Relaxed crystal structures

YCo3H2 (R-3m), relaxed in r2SCAN:
{"group": "R-3m", "cell": {"a": 4.927, "c": 27.607}, "sites": [["Y", "3a", 0, 0, 0], ["Y", "6c", 0, 0, 0.129], ["Co", "3b", 0, 0, 0.5], ["Co", "6c", 0, 0, 0.3283], ["Co", "18h", 0.1641, 0.8359, 0.4047], ["H", "18h", 0.1646, 0.8354, 0.4674]]}

Co3PtH (Pm-3m), relaxed in r2SCAN:
{"group": "Pm-3m", "cell": {"a": 3.678}, "sites": [["Pt", "1a", 0, 0, 0], ["Co", "3c", 0, 0.5, 0.5], ["H", "1b", 0.5, 0.5, 0.5]]}

CoH (Fm-3m), relaxed in PBE:
{"group": "Fm-3m", "cell": {"a": 3.703}, "sites": [["Co", "4a", 0, 0, 0], ["H", "4b", 0.5, 0.5, 0.5]]}

Co6Pt2H (P-3m1), relaxed in r2SCAN:
{"group": "P-3m1", "cell": {"a": 5.212, "c": 4.153}, "sites": [["Pt", "2d", "1/3", "2/3", 0.2489], ["Co", "6i", 0.8373, 0.1627, 0.2558], ["H", "1a", 0, 0, 0]]}

Co5Pt4H (I-4m2), relaxed in r2SCAN:
{"group": "I-4m2", "cell": {"a": 2.681, "c": 33.627}, "sites": [["H", "2a", 0, 0, 0], ["Co", "4f", 0, 0.5, 0.0292], ["Pt", "4f", 0, 0.5, 0.9157], ["Co", "4f", 0, 0.5, 0.1394], ["Pt", "4f", 0, 0.5, 0.8053], ["Co", "2c", 0, 0.5, 0.25]]}

Co5Pd4H (I4/mmm), relaxed in r2SCAN:
{"group": "I4/mmm", "cell": {"a": 8.04, "c": 3.68}, "sites": [["Co", "2a", 0, 0, 0], ["Co", "8i", 0.3532, 0, 0], ["Pd", "8h", 0.332, 0.332, 0], ["H", "2b", 0, 0, 0.5]]}

Co4Ni5H (I4/mmm), relaxed in r2SCAN:
{"group": "I4/mmm", "cell": {"a": 7.47, "c": 3.502}, "sites": [["Ni", "2a", 0, 0, 0], ["Co", "8i", 0.3403, 0, 0], ["Ni", "8h", 0.3294, 0.3294, 0], ["H", "2b", 0, 0, 0.5]]}
